Relaxed structures from a DFT study of an ordered monolayer of the alkyne C14H26 (Si-H* + R-C≡CH → Si-CH=CHR*, R = dodecyl) on Si(100)-(2×1), with one H on each dimer atom; 3.38 molecules per nm², 2 per cell

They can include metastable forms, forms that only their symmetry keeps from distorting, and reference structures, such as a clean host or a free molecule. Many lattices were held, and may come from another functional. Learned potentials proposed many of the starting structures, and made any amorphous part.

A slab (28 C, 64 H and 28 Si atoms), relaxed in rev-vdW-DF2 with the first 16 atoms held:
120
Lattice="8.1537 -2.7179 0 5.4358 5.4358 0 0 0 48" pbc="T T F"
H 4.632 -0.804 1
H 0.806 0.806 1.006
H 6.239 0.804 1
H 1.912 1.912 1.006
H 7.35 1.914 1
H 3.523 3.524 1.006
H 8.957 3.522 1
H 4.63 4.63 1.006
Si 0 0 1.928
Si 5.436 0 1.928
Si 2.718 2.718 1.928
Si 8.154 2.718 1.928
Si 6.795 -1.359 3.287
Si 4.077 1.359 3.287
Si 9.513 1.359 3.287
Si 6.795 4.077 3.287
Si 2.742 -0.024 4.655
Si 8.129 0.024 4.65
Si 5.459 2.693 4.653
Si 10.851 2.742 4.653
Si 9.51 -1.356 5.934
Si 4.079 4.077 5.937
Si 6.799 1.359 6.1
Si 9.513 4.074 6.102
Si 10.858 0.012 7.259
Si 5.447 5.428 7.26
Si 5.432 0.007 7.503
Si 8.155 2.716 7.517
Si 6.863 -1.442 8.738
Si 3.99 1.445 8.739
Si 9.58 1.282 8.787
Si 6.732 4.151 8.774
Si 8.658 -0.55 9.97
Si 2.248 0.5 10.022
Si 11.391 2.212 9.991
Si 4.94 3.213 9.998
H 7.48 2.303 11.108
H 8.247 -0.251 11.384
H 11.045 2.642 11.396
C 5.483 2.639 11.695
C 2.853 0.159 11.769
H 3.932 -0.033 11.863
C 6.741 2.226 11.923
H 9.281 1.365 12.47
H 4.741 2.56 12.503
H 1.015 0.339 12.79
C 2.097 0.155 12.882
H 7.038 0.537 13.199
C 7.268 1.623 13.194
H 9.028 2.878 13.335
C 8.777 1.802 13.352
H 4.603 -0.679 13.769
H 11.323 0.733 13.878
H 6.731 2.045 14.064
C 2.567 -0.119 14.288
H 4.427 0.975 14.354
C 4.077 -0.061 14.521
H 9.047 0.088 14.641
C 9.336 1.158 14.615
H 11.15 2.339 14.596
H 7.612 4.321 14.589
C 10.855 1.278 14.722
H 2.061 0.59 14.974
H 6.539 -0.967 15.33
H 5.274 3.105 15.358
H 8.867 1.618 15.507
C 4.502 -0.531 15.915
H 6.318 0.639 16.026
C 11.409 0.754 16.044
C 6.012 -0.419 16.137
H 9.619 3.855 16.061
H 5.034 4.704 16.069
H 2.989 2.403 16.162
C 4.766 3.636 16.187
H 3.969 0.057 16.689
H 8.523 -1.348 16.86
H 10.906 1.28 16.881
H 7.325 2.733 16.883
C 6.493 -0.941 17.491
C 5.294 3.12 17.525
H 6.198 -2.001 17.606
H 8.295 0.256 17.56
H 5.019 2.054 17.641
H 7.084 4.339 17.58
C 8.006 -0.807 17.677
C 6.804 3.274 17.698
H 5.973 -0.393 18.303
H 4.777 3.653 18.348
H 2.393 0.99 18.391
H 9.334 2.344 18.427
C 8.517 -1.32 19.023
H 10.307 -0.105 19.045
C 7.303 2.759 19.048
H 8.239 -2.385 19.144
H 9.11 3.95 19.127
C 1.875 1.552 19.194
H 7.008 1.698 19.164
C 8.813 2.889 19.24
H 8 -0.779 19.841
H 4.416 0.674 19.913
H 6.782 3.305 19.86
H 11.352 1.932 19.985
C 2.388 1.079 20.553
H 4.179 2.293 20.579
C 9.301 2.365 20.592
H 5.701 -1.894 20.703
H 2.106 0.018 20.703
C 3.9 1.231 20.72
H 8.998 1.307 20.702
C 10.813 2.49 20.77
H 1.874 1.645 21.355
H 8.783 2.912 21.401
H 6.475 0.375 21.454
H 11.144 2.098 21.746
C 4.417 0.749 22.076
H 6.212 1.987 22.15
H 4.149 -0.315 22.21
C 5.926 0.926 22.236
H 3.892 1.299 22.879
H 6.28 0.56 23.212

A slab (28 C, 64 H and 28 Si atoms), relaxed in rev-vdW-DF2 with the first 16 atoms held:
120
Lattice="5.4358 -5.4358 0 5.4358 5.4358 0 0 0 48" pbc="T T F"
H 3.521 -1.914 1
H 4.632 -0.804 1
H 0.806 0.806 1.006
H 6.239 0.804 1
H 1.912 1.912 1.006
H 7.35 1.914 1
H 3.524 3.523 1.006
H 4.63 4.63 1.006
Si 2.718 -2.718 1.928
Si 0 0 1.928
Si 5.436 0 1.928
Si 2.718 2.718 1.928
Si 4.077 -4.077 3.287
Si 1.359 -1.359 3.287
Si 6.795 -1.359 3.287
Si 4.077 1.359 3.287
Si 5.411 -2.694 4.66
Si 2.741 -0.023 4.658
Si 8.128 0.024 4.66
Si 5.459 2.695 4.658
Si 1.36 1.36 5.947
Si 4.077 4.078 5.948
Si 4.073 -1.357 6.113
Si 6.791 1.361 6.113
Si 5.435 -5.434 7.278
Si 8.152 -2.715 7.279
Si 5.424 0.009 7.526
Si 8.142 2.726 7.526
Si 4.154 -4.137 8.772
Si 6.871 -1.419 8.773
Si 3.988 1.436 8.792
Si 6.706 4.154 8.792
Si 5.956 -3.217 9.995
Si 8.674 -0.498 9.995
Si 2.206 0.491 10.048
Si 4.924 3.208 10.048
H 5.576 -2.816 11.395
H 2.588 -2.107 11.425
H 8.295 -0.099 11.395
H 5.309 0.61 11.423
C 2.561 -0.033 11.815
C 5.279 2.684 11.815
C 2.675 -1.32 12.191
C 5.394 1.397 12.189
H 2.644 0.753 12.581
H 5.356 3.47 12.582
H 6.045 -1.115 12.925
H 8.762 1.605 12.926
H 4.741 -2.871 13.346
H 7.459 -0.154 13.345
C 2.852 -1.834 13.591
C 5.569 0.881 13.589
C 3.71 -3.102 13.665
C 6.428 -0.386 13.664
H 4.564 0.639 13.992
H 7.283 3.36 13.995
H 3.256 -1.043 14.248
H 5.972 1.673 14.248
H 6.855 -3.045 14.367
H 9.571 -0.326 14.367
H 5.588 -4.834 14.74
H 8.307 -2.117 14.741
C 6.457 -1.03 15.048
C 9.175 1.689 15.048
C 7.277 -2.321 15.091
C 9.994 0.398 15.091
H 5.422 -1.242 15.378
H 8.139 1.477 15.378
H 4.148 -3.03 15.787
H 6.866 -0.313 15.786
H 2.235 0.448 15.834
H 4.95 3.167 15.833
H 3.711 1.354 16.179
H 6.427 4.07 16.177
C 7.324 -2.954 16.482
C 10.042 -0.235 16.481
C 2.679 1.176 16.54
C 5.396 3.894 16.538
H 6.29 -3.137 16.834
H 9.009 -0.417 16.835
H 5.044 -4.949 17.197
H 7.76 -2.231 17.198
H 3.053 -1.484 17.309
H 5.772 1.234 17.308
H 4.54 -0.588 17.625
H 7.258 2.131 17.624
C 2.732 0.561 17.938
C 5.449 3.278 17.937
C 3.512 -0.752 18.001
C 6.23 1.966 18
H 1.701 0.394 18.303
H 4.418 3.111 18.301
H 3.184 1.287 18.64
H 5.9 4.005 18.639
H 3.908 -3.396 18.768
H 6.625 -0.677 18.766
H 5.391 -2.497 19.089
H 8.109 0.221 19.087
C 3.578 -1.356 19.405
C 6.296 1.362 19.403
C 4.363 -2.666 19.465
C 7.082 0.052 19.463
H 2.551 -1.524 19.78
H 5.269 1.193 19.778
H 4.033 -0.623 20.098
H 6.75 2.095 20.097
H 7.475 -2.612 20.192
H 10.192 0.106 20.194
H 6.248 -4.466 20.619
H 8.967 -1.747 20.615
C 5.192 -4.606 20.901
C 4.429 -3.282 20.864
C 7.911 -1.887 20.898
C 7.148 -0.563 20.862
H 6.119 -0.716 21.235
H 8.836 2.002 21.237
H 4.897 -2.563 21.56
H 7.616 0.155 21.558
H 5.17 -5.061 21.903
H 7.892 -2.343 21.9

A slab (28 C, 64 H and 28 Si atoms), relaxed in rev-vdW-DF2 with the first 16 atoms held:
120
Lattice="8.1537 -2.7179 0 5.4358 5.4358 0 0 0 48" pbc="T T F"
H 4.632 -0.804 1
H 0.806 0.806 1.006
H 6.239 0.804 1
H 1.912 1.912 1.006
H 7.35 1.914 1
H 3.523 3.524 1.006
H 8.957 3.522 1
H 4.63 4.63 1.006
Si 0 0 1.928
Si 5.436 0 1.928
Si 2.718 2.718 1.928
Si 8.154 2.718 1.928
Si 6.795 -1.359 3.287
Si 4.077 1.359 3.287
Si 9.513 1.359 3.287
Si 6.795 4.077 3.287
Si 8.13 0.025 4.649
Si 2.741 -0.024 4.654
Si 5.46 2.694 4.653
Si 10.847 2.739 4.652
Si 9.508 -1.357 5.931
Si 4.076 4.075 5.935
Si 4.08 -1.361 6.101
Si 6.794 1.354 6.099
Si 8.141 -2.705 7.257
Si 2.724 2.706 7.256
Si 5.438 -0.002 7.514
Si 8.146 2.72 7.5
Si 9.597 1.29 8.735
Si 6.708 4.162 8.734
Si 6.873 -1.424 8.785
Si 4 1.42 8.767
Si 8.708 -0.505 9.967
Si 2.219 0.469 10.016
Si 11.378 2.198 9.986
Si 4.939 3.211 9.989
H 5.867 0.671 11.073
H 8.409 -0.097 11.382
H 10.947 2.535 11.392
C 5.506 2.656 11.684
C 2.551 -0.146 11.761
C 5.927 1.399 11.9
H 8.16 4.207 11.852
H 6.767 -1.152 12.441
H 5.565 3.386 12.504
H 2.393 1.69 12.792
C 2.559 0.604 12.878
C 6.514 0.859 13.171
H 7.603 1.075 13.185
H 5.241 -0.89 13.279
C 6.319 -0.65 13.317
H 12.795 2.234 13.84
H 8.814 3.523 13.755
H 6.093 1.397 14.04
C 2.819 0.121 14.281
H 7.151 3.701 14.313
C 8.185 4.045 14.5
C 6.937 -1.22 14.588
H 8.008 -0.935 14.634
H 3.814 0.501 14.596
H 11.188 2.403 14.555
C 12.249 2.696 14.685
H 2.107 0.625 14.966
H 9.074 1.577 15.299
H 5.007 2.843 15.314
H 6.463 -0.755 15.476
C 8.631 3.608 15.898
H 7.464 1.788 15.99
C 12.771 2.139 16.006
H 3.401 3.066 16.018
C 8.52 2.096 16.106
C 4.467 3.343 16.142
H 9.678 3.928 16.065
H 5.684 5.131 16.128
H 8.029 4.133 16.666
H 9.453 -0.418 16.823
H 5.38 0.788 16.842
H 12.239 2.633 16.844
H 7.845 -0.196 17.517
H 3.77 1.021 17.531
C 9.038 1.609 17.46
C 4.98 2.817 17.482
C 8.906 0.095 17.64
H 10.098 1.905 17.579
H 6.045 3.097 17.602
C 4.833 1.306 17.655
H 8.488 2.124 18.272
H 4.442 3.331 18.302
H 5.761 -1.222 18.387
H 1.68 0.272 18.357
H 8.208 -2.212 19.005
C 9.416 -0.416 18.987
C 5.344 0.81 19.007
H 4.153 -0.998 19.084
H 10.48 -0.135 19.112
H 6.404 1.105 19.127
C 5.213 -0.701 19.199
C 1.113 0.79 19.157
H 8.871 0.098 19.803
H 4.795 1.331 19.816
H 7.435 3.687 19.891
H 11.603 2.195 19.951
C 1.584 0.282 20.52
H 5.813 3.921 20.549
C 5.735 -1.189 20.551
H 6.794 -0.889 20.662
H 2.643 0.568 20.671
H 9.989 2.414 20.658
C 11.041 2.735 20.731
C 6.873 4.206 20.693
H 1.013 0.797 21.317
H 5.188 -0.668 21.36
H 7.732 1.636 21.449
H 11.426 2.405 21.71
H 6.116 1.902 22.136
C 7.352 3.699 22.054
C 7.177 2.19 22.224
H 8.416 3.968 22.188
H 6.8 4.229 22.851
H 7.539 1.846 23.205
